Relaxed structures from a DFT study of SiH2I2 adsorbed on bare Ge(100), with buckled dimers (p(2×2))

They can include metastable forms and reference structures, such as a clean host or a free molecule. Learned potentials proposed many of the starting structures, and made any amorphous part.

A slab (Ge56H18I2Si), relaxed in r2SCAN+rVV10 with the first 32 atoms held:
77
Lattice="11.3135 0 0 0 11.3135 0 0 0 31" pbc="T T F"
H 3.683 0.842 5.007
H 9.322 0.855 5
H 4.815 1.974 5.007
H 10.459 1.992 5
H 0.855 3.665 5
H 6.498 3.683 5.007
H 1.992 4.802 5
H 7.63 4.815 5.007
H 3.665 6.511 5
H 9.34 6.498 5.007
H 4.802 7.649 5
H 10.472 7.63 5.007
H 0.842 9.34 5.007
H 6.511 9.322 5
H 1.974 10.472 5.007
H 7.649 10.459 5
Ge 2.828 0 5.938
Ge 8.485 0 5.938
Ge 0 2.828 5.938
Ge 5.657 2.828 5.938
Ge 2.828 5.657 5.938
Ge 8.485 5.657 5.938
Ge 0 8.485 5.938
Ge 5.657 8.485 5.938
Ge 1.414 1.414 7.353
Ge 7.071 1.414 7.353
Ge 4.243 4.243 7.353
Ge 9.899 4.243 7.353
Ge 1.414 7.071 7.353
Ge 7.071 7.071 7.353
Ge 4.243 9.899 7.353
Ge 9.899 9.899 7.353
Ge 11.27 0.038 8.757
Ge 8.507 2.814 8.775
Ge 2.791 2.856 8.759
Ge 0.028 5.624 8.756
Ge 5.649 5.659 8.772
Ge 2.871 8.453 8.753
Ge 8.474 8.513 8.755
Ge 5.661 11.3 8.755
Ge 1.424 9.91 10.035
Ge 4.242 1.44 10.096
Ge 7.077 4.238 10.142
Ge 9.885 7.04 10.078
Ge 7.076 9.918 10.219
Ge 9.905 1.439 10.282
Ge 1.397 4.228 10.264
Ge 4.246 7.046 10.255
Ge 2.76 0.035 11.444
Ge 0.062 8.46 11.398
Ge 5.681 2.789 11.524
Ge 8.51 5.65 11.523
Ge 8.43 0.037 11.698
Ge 2.853 5.611 11.712
Ge 5.697 8.475 11.661
Ge 11.269 2.881 11.778
Ge 9.909 9.758 12.843
Ge 4.246 10.012 12.912
Ge 1.205 6.907 13.03
Ge 1.603 1.531 13.065
Ge 7.05 1.529 13.139
Ge 4.212 4.054 13.082
Ge 9.808 4.37 13.144
Ge 7.166 7.072 13.091
Ge 2.239 8.974 13.739
Ge 6.37 4.89 13.873
Ge 0.529 10.788 13.908
Ge 4.999 0.63 14.249
Ge 9.167 7.911 14.295
Ge 8.091 3.262 14.635
Ge 10.893 6.027 14.73
Ge 3.227 2.43 14.758
H 8.263 10.778 15.604
Si 8.839 9.494 16.057
I 11.204 10.372 16.628
I 5.319 10.795 16.576
H 8.402 9.138 17.429

A slab (Ge56H18I2Si), relaxed in r2SCAN+rVV10 with the first 32 atoms held:
77
Lattice="11.3135 0 0 0 11.3135 0 0 0 31" pbc="T T F"
H 3.683 0.842 5.007
H 9.322 0.855 5
H 4.815 1.974 5.007
H 10.459 1.992 5
H 0.855 3.665 5
H 6.498 3.683 5.007
H 1.992 4.802 5
H 7.63 4.815 5.007
H 3.665 6.511 5
H 9.34 6.498 5.007
H 4.802 7.649 5
H 10.472 7.63 5.007
H 0.842 9.34 5.007
H 6.511 9.322 5
H 1.974 10.472 5.007
H 7.649 10.459 5
Ge 2.828 0 5.938
Ge 8.485 0 5.938
Ge 0 2.828 5.938
Ge 5.657 2.828 5.938
Ge 2.828 5.657 5.938
Ge 8.485 5.657 5.938
Ge 0 8.485 5.938
Ge 5.657 8.485 5.938
Ge 1.414 1.414 7.353
Ge 7.071 1.414 7.353
Ge 4.243 4.243 7.353
Ge 9.899 4.243 7.353
Ge 1.414 7.071 7.353
Ge 7.071 7.071 7.353
Ge 4.243 9.899 7.353
Ge 9.899 9.899 7.353
Ge 0.03 5.622 8.748
Ge 5.646 0.002 8.767
Ge 11.299 0.012 8.759
Ge 8.521 2.801 8.755
Ge 2.794 2.86 8.773
Ge 5.651 5.669 8.766
Ge 2.874 8.442 8.75
Ge 8.443 8.526 8.758
Ge 9.893 7.059 10.039
Ge 4.218 1.435 10.133
Ge 7.081 4.213 10.1
Ge 1.458 9.894 10.067
Ge 9.914 1.418 10.245
Ge 7.037 9.924 10.246
Ge 1.404 4.253 10.277
Ge 4.252 7.051 10.257
Ge 8.484 5.693 11.447
Ge 0.015 8.456 11.38
Ge 2.787 0.011 11.52
Ge 5.631 2.859 11.513
Ge 8.427 0.066 11.674
Ge 11.3 2.831 11.737
Ge 2.845 5.646 11.733
Ge 5.609 8.527 11.706
Ge 9.956 9.849 12.832
Ge 7.076 6.998 12.963
Ge 1.479 7.263 13.022
Ge 1.529 1.446 13.111
Ge 7.086 1.602 13.101
Ge 4.248 4.121 13.099
Ge 9.683 4.186 13.052
Ge 4.058 9.876 13.101
Ge 4.931 0.72 13.835
Ge 10.737 6.237 13.798
Ge 0.614 10.644 14.044
Ge 8.99 8.013 14.122
Ge 6.236 5.075 14.234
Ge 3.262 2.409 14.664
Ge 8.036 3.285 14.748
Ge 2.384 8.891 14.733
Si 8.761 8.906 16.312
I 5.662 6.226 16.497
H 7.486 9.624 16.538
I 10.453 10.822 16.547
H 9.102 8.054 17.473

A slab (Ge56H18I2Si), relaxed in r2SCAN+rVV10 with the first 32 atoms held:
77
Lattice="11.3135 0 0 0 11.3135 0 0 0 31" pbc="T T F"
H 3.683 0.842 5.007
H 9.322 0.855 5
H 4.815 1.974 5.007
H 10.459 1.992 5
H 0.855 3.665 5
H 6.498 3.683 5.007
H 1.992 4.802 5
H 7.63 4.815 5.007
H 3.665 6.511 5
H 9.34 6.498 5.007
H 4.802 7.649 5
H 10.472 7.63 5.007
H 0.842 9.34 5.007
H 6.511 9.322 5
H 1.974 10.472 5.007
H 7.649 10.459 5
Ge 2.828 0 5.938
Ge 8.485 0 5.938
Ge 0 2.828 5.938
Ge 5.657 2.828 5.938
Ge 2.828 5.657 5.938
Ge 8.485 5.657 5.938
Ge 0 8.485 5.938
Ge 5.657 8.485 5.938
Ge 1.414 1.414 7.353
Ge 7.071 1.414 7.353
Ge 4.243 4.243 7.353
Ge 9.899 4.243 7.353
Ge 1.414 7.071 7.353
Ge 7.071 7.071 7.353
Ge 4.243 9.899 7.353
Ge 9.899 9.899 7.353
Ge 8.532 2.783 8.757
Ge 2.783 2.867 8.756
Ge 0.005 5.639 8.761
Ge 5.636 5.691 8.752
Ge 2.864 8.453 8.768
Ge 8.449 8.51 8.763
Ge 0.005 11.312 8.769
Ge 5.674 11.303 8.753
Ge 7.085 4.243 10.043
Ge 4.201 1.406 10.067
Ge 9.894 7.085 10.104
Ge 1.444 9.88 10.123
Ge 7.055 9.908 10.245
Ge 9.93 1.395 10.258
Ge 1.39 4.26 10.258
Ge 4.256 7.067 10.27
Ge 5.63 2.862 11.377
Ge 2.848 0.005 11.507
Ge 8.485 5.617 11.476
Ge 11.288 8.496 11.501
Ge 0.056 2.776 11.729
Ge 2.8 5.678 11.712
Ge 5.64 8.524 11.728
Ge 8.528 11.265 11.688
Ge 6.99 1.477 12.845
Ge 4.146 4.055 13.008
Ge 7.25 7.153 13.029
Ge 1.594 1.387 13.08
Ge 9.891 4.274 13.052
Ge 1.485 7.276 13.091
Ge 9.937 9.78 13.084
Ge 4.079 9.881 13.108
Ge 6.192 5.105 13.774
Ge 10.65 6.454 13.884
Ge 5.001 0.677 14.025
Ge 7.908 3.316 14.168
Ge 0.604 10.739 14.201
Ge 3.234 2.425 14.712
Ge 8.914 8.102 14.672
Ge 2.401 8.948 14.758
Si 7.585 2.659 16.445
I 11.037 0.297 16.489
I 6.521 0.359 16.485
H 6.553 3.501 17.101
H 8.754 2.502 17.337

A slab (Ge56H18I2Si), relaxed in r2SCAN+rVV10 with the first 32 atoms held:
77
Lattice="11.3135 0 0 0 11.3135 0 0 0 31" pbc="T T F"
H 3.683 0.842 5.007
H 9.322 0.855 5
H 4.815 1.974 5.007
H 10.459 1.992 5
H 0.855 3.665 5
H 6.498 3.683 5.007
H 1.992 4.802 5
H 7.63 4.815 5.007
H 3.665 6.511 5
H 9.34 6.498 5.007
H 4.802 7.649 5
H 10.472 7.63 5.007
H 0.842 9.34 5.007
H 6.511 9.322 5
H 1.974 10.472 5.007
H 7.649 10.459 5
Ge 2.828 0 5.938
Ge 8.485 0 5.938
Ge 0 2.828 5.938
Ge 5.657 2.828 5.938
Ge 2.828 5.657 5.938
Ge 8.485 5.657 5.938
Ge 0 8.485 5.938
Ge 5.657 8.485 5.938
Ge 1.414 1.414 7.353
Ge 7.071 1.414 7.353
Ge 4.243 4.243 7.353
Ge 9.899 4.243 7.353
Ge 1.414 7.071 7.353
Ge 7.071 7.071 7.353
Ge 4.243 9.899 7.353
Ge 9.899 9.899 7.353
Ge 2.794 2.869 8.748
Ge 11.281 0.025 8.753
Ge 8.501 2.799 8.761
Ge 0.014 5.647 8.774
Ge 5.636 5.673 8.757
Ge 2.86 8.461 8.753
Ge 8.479 8.499 8.773
Ge 5.694 11.277 8.764
Ge 4.241 1.431 10.043
Ge 7.076 4.249 10.094
Ge 9.903 7.068 10.146
Ge 1.391 9.881 10.062
Ge 4.256 7.075 10.245
Ge 9.884 1.405 10.256
Ge 1.409 4.252 10.26
Ge 7.093 9.888 10.271
Ge 2.8 0.034 11.379
Ge 5.649 2.8 11.449
Ge 8.444 5.673 11.513
Ge 11.308 8.528 11.523
Ge 11.305 2.828 11.699
Ge 2.856 5.649 11.707
Ge 5.728 8.409 11.714
Ge 8.547 11.259 11.745
Ge 4.189 9.97 12.831
Ge 1.338 1.229 13.025
Ge 7.052 1.491 12.964
Ge 4.462 4.322 13.056
Ge 9.8 4.258 13.061
Ge 1.416 7.138 13.09
Ge 7.14 6.941 13.153
Ge 10.035 9.841 13.151
Ge 3.392 2.272 13.798
Ge 10.526 6.437 13.886
Ge 5.137 0.493 14.125
Ge 2.195 9.272 14.071
Ge 7.805 3.434 14.272
Ge 8.87 8.114 14.578
Ge 6.067 5.286 14.749
Ge 0.365 10.956 14.736
Si 5.392 10.9 16.308
I 8.481 2.268 16.496
I 3.706 8.979 16.546
H 6.672 10.183 16.505
H 5.061 0.431 17.477

A slab (Ge56H18I2Si), relaxed in r2SCAN+rVV10 with the first 32 atoms held:
77
Lattice="11.3135 0 0 0 11.3135 0 0 0 31" pbc="T T F"
H 3.683 0.842 5.007
H 9.322 0.855 5
H 4.815 1.974 5.007
H 10.459 1.992 5
H 0.855 3.665 5
H 6.498 3.683 5.007
H 1.992 4.802 5
H 7.63 4.815 5.007
H 3.665 6.511 5
H 9.34 6.498 5.007
H 4.802 7.649 5
H 10.472 7.63 5.007
H 0.842 9.34 5.007
H 6.511 9.322 5
H 1.974 10.472 5.007
H 7.649 10.459 5
Ge 2.828 0 5.938
Ge 8.485 0 5.938
Ge 0 2.828 5.938
Ge 5.657 2.828 5.938
Ge 2.828 5.657 5.938
Ge 8.485 5.657 5.938
Ge 0 8.485 5.938
Ge 5.657 8.485 5.938
Ge 1.414 1.414 7.353
Ge 7.071 1.414 7.353
Ge 4.243 4.243 7.353
Ge 9.899 4.243 7.353
Ge 1.414 7.071 7.353
Ge 7.071 7.071 7.353
Ge 4.243 9.899 7.353
Ge 9.899 9.899 7.353
Ge 5.656 0.005 8.769
Ge 11.296 0.005 8.761
Ge 8.524 2.783 8.757
Ge 2.797 2.863 8.767
Ge 0.034 5.636 8.752
Ge 5.647 5.674 8.754
Ge 2.853 8.45 8.763
Ge 8.44 8.531 8.757
Ge 9.901 7.087 10.043
Ge 4.224 1.444 10.123
Ge 7.064 4.202 10.067
Ge 1.429 9.896 10.104
Ge 4.251 7.055 10.245
Ge 9.917 1.389 10.258
Ge 1.411 4.256 10.269
Ge 7.052 9.93 10.258
Ge 8.521 5.631 11.379
Ge 5.663 2.848 11.506
Ge 11.275 8.487 11.475
Ge 2.841 11.289 11.5
Ge 8.433 0.055 11.729
Ge 0.023 2.798 11.711
Ge 2.867 5.639 11.727
Ge 5.609 8.527 11.688
Ge 7.134 6.989 12.845
Ge 9.713 4.143 13.008
Ge 1.496 7.25 13.027
Ge 1.62 1.483 13.09
Ge 7.043 1.592 13.079
Ge 4.225 4.077 13.107
Ge 4.122 9.935 13.082
Ge 9.931 9.89 13.053
Ge 10.763 6.189 13.773
Ge 0.795 10.651 13.888
Ge 6.335 4.999 14.025
Ge 5.084 0.6 14.2
Ge 8.975 7.906 14.168
Ge 8.082 3.231 14.711
Ge 2.445 8.913 14.671
Ge 3.293 2.398 14.758
Si 8.318 7.586 16.446
I 6.021 6.516 16.488
I 5.964 11.033 16.487
H 9.161 6.557 17.105
H 8.159 8.758 17.333

A slab (Ge56H18I2Si), relaxed in r2SCAN+rVV10 with the first 32 atoms held:
77
Lattice="11.3135 0 0 0 11.3135 0 0 0 31" pbc="T T F"
H 3.683 0.842 5.007
H 9.322 0.855 5
H 4.815 1.974 5.007
H 10.459 1.992 5
H 0.855 3.665 5
H 6.498 3.683 5.007
H 1.992 4.802 5
H 7.63 4.815 5.007
H 3.665 6.511 5
H 9.34 6.498 5.007
H 4.802 7.649 5
H 10.472 7.63 5.007
H 0.842 9.34 5.007
H 6.511 9.322 5
H 1.974 10.472 5.007
H 7.649 10.459 5
Ge 2.828 0 5.938
Ge 8.485 0 5.938
Ge 0 2.828 5.938
Ge 5.657 2.828 5.938
Ge 2.828 5.657 5.938
Ge 8.485 5.657 5.938
Ge 0 8.485 5.938
Ge 5.657 8.485 5.938
Ge 1.414 1.414 7.353
Ge 7.071 1.414 7.353
Ge 4.243 4.243 7.353
Ge 9.899 4.243 7.353
Ge 1.414 7.071 7.353
Ge 7.071 7.071 7.353
Ge 4.243 9.899 7.353
Ge 9.899 9.899 7.353
Ge 11.308 0.017 8.761
Ge 8.531 2.79 8.756
Ge 2.782 2.874 8.757
Ge 5.641 5.666 8.754
Ge 11.309 5.658 8.769
Ge 2.864 8.46 8.763
Ge 8.45 8.517 8.768
Ge 5.678 11.28 8.752
Ge 4.228 1.413 10.043
Ge 7.112 4.249 10.067
Ge 9.87 7.09 10.124
Ge 1.419 9.884 10.104
Ge 4.258 7.062 10.245
Ge 9.923 1.396 10.258
Ge 1.384 4.261 10.258
Ge 7.057 9.902 10.27
Ge 5.684 2.793 11.378
Ge 2.829 0.038 11.475
Ge 8.467 5.649 11.507
Ge 0.026 8.473 11.501
Ge 11.258 2.88 11.729
Ge 2.786 5.704 11.688
Ge 5.673 8.445 11.728
Ge 8.515 11.291 11.712
Ge 4.324 4.178 12.845
Ge 7.168 1.6 13.008
Ge 4.062 9.816 13.028
Ge 1.422 1.38 13.051
Ge 9.721 4.269 13.081
Ge 7.235 7.088 13.108
Ge 1.378 7.19 13.083
Ge 9.828 9.692 13.091
Ge 5.121 0.55 13.773
Ge 0.661 10.515 13.886
Ge 6.314 4.977 14.024
Ge 3.405 2.338 14.168
Ge 10.711 6.23 14.202
Ge 8.082 3.229 14.713
Ge 2.4 8.867 14.672
Ge 8.914 8.02 14.758
Si 3.725 2.993 16.446
I 4.802 5.288 16.49
I 0.28 5.356 16.489
H 4.753 2.147 17.103
H 2.555 3.155 17.334

A slab (Ge56H18I2Si), relaxed in r2SCAN+rVV10 with the first 32 atoms held:
77
Lattice="11.3135 0 0 0 11.3135 0 0 0 31" pbc="T T F"
H 3.683 0.842 5.007
H 9.322 0.855 5
H 4.815 1.974 5.007
H 10.459 1.992 5
H 0.855 3.665 5
H 6.498 3.683 5.007
H 1.992 4.802 5
H 7.63 4.815 5.007
H 3.665 6.511 5
H 9.34 6.498 5.007
H 4.802 7.649 5
H 10.472 7.63 5.007
H 0.842 9.34 5.007
H 6.511 9.322 5
H 1.974 10.472 5.007
H 7.649 10.459 5
Ge 2.828 0 5.938
Ge 8.485 0 5.938
Ge 0 2.828 5.938
Ge 5.657 2.828 5.938
Ge 2.828 5.657 5.938
Ge 8.485 5.657 5.938
Ge 0 8.485 5.938
Ge 5.657 8.485 5.938
Ge 1.414 1.414 7.353
Ge 7.071 1.414 7.353
Ge 4.243 4.243 7.353
Ge 9.899 4.243 7.353
Ge 1.414 7.071 7.353
Ge 7.071 7.071 7.353
Ge 4.243 9.899 7.353
Ge 9.899 9.899 7.353
Ge 11.309 0.017 8.761
Ge 8.531 2.789 8.756
Ge 2.783 2.873 8.757
Ge 5.641 5.666 8.753
Ge 11.309 5.657 8.769
Ge 2.865 8.459 8.763
Ge 8.451 8.516 8.768
Ge 5.678 11.279 8.752
Ge 4.228 1.413 10.043
Ge 7.112 4.248 10.067
Ge 9.87 7.089 10.123
Ge 1.419 9.884 10.104
Ge 4.259 7.061 10.245
Ge 9.925 1.396 10.258
Ge 1.384 4.26 10.258
Ge 7.058 9.902 10.27
Ge 5.684 2.792 11.379
Ge 2.829 0.037 11.475
Ge 8.467 5.648 11.507
Ge 0.027 8.472 11.5
Ge 11.259 2.88 11.729
Ge 2.787 5.703 11.688
Ge 5.675 8.445 11.727
Ge 8.516 11.29 11.712
Ge 4.325 4.178 12.846
Ge 7.17 1.599 13.008
Ge 4.064 9.816 13.028
Ge 1.424 1.382 13.052
Ge 9.722 4.268 13.081
Ge 7.237 7.088 13.108
Ge 1.379 7.19 13.083
Ge 9.831 9.693 13.09
Ge 5.124 0.549 13.775
Ge 0.665 10.516 13.885
Ge 6.316 4.978 14.024
Ge 3.408 2.337 14.168
Ge 10.712 6.229 14.201
Ge 8.083 3.229 14.713
Ge 2.402 8.866 14.672
Ge 8.916 8.02 14.758
Si 3.728 2.996 16.445
I 4.801 5.292 16.488
I 0.277 5.356 16.49
H 4.753 2.15 17.105
H 2.555 3.156 17.332
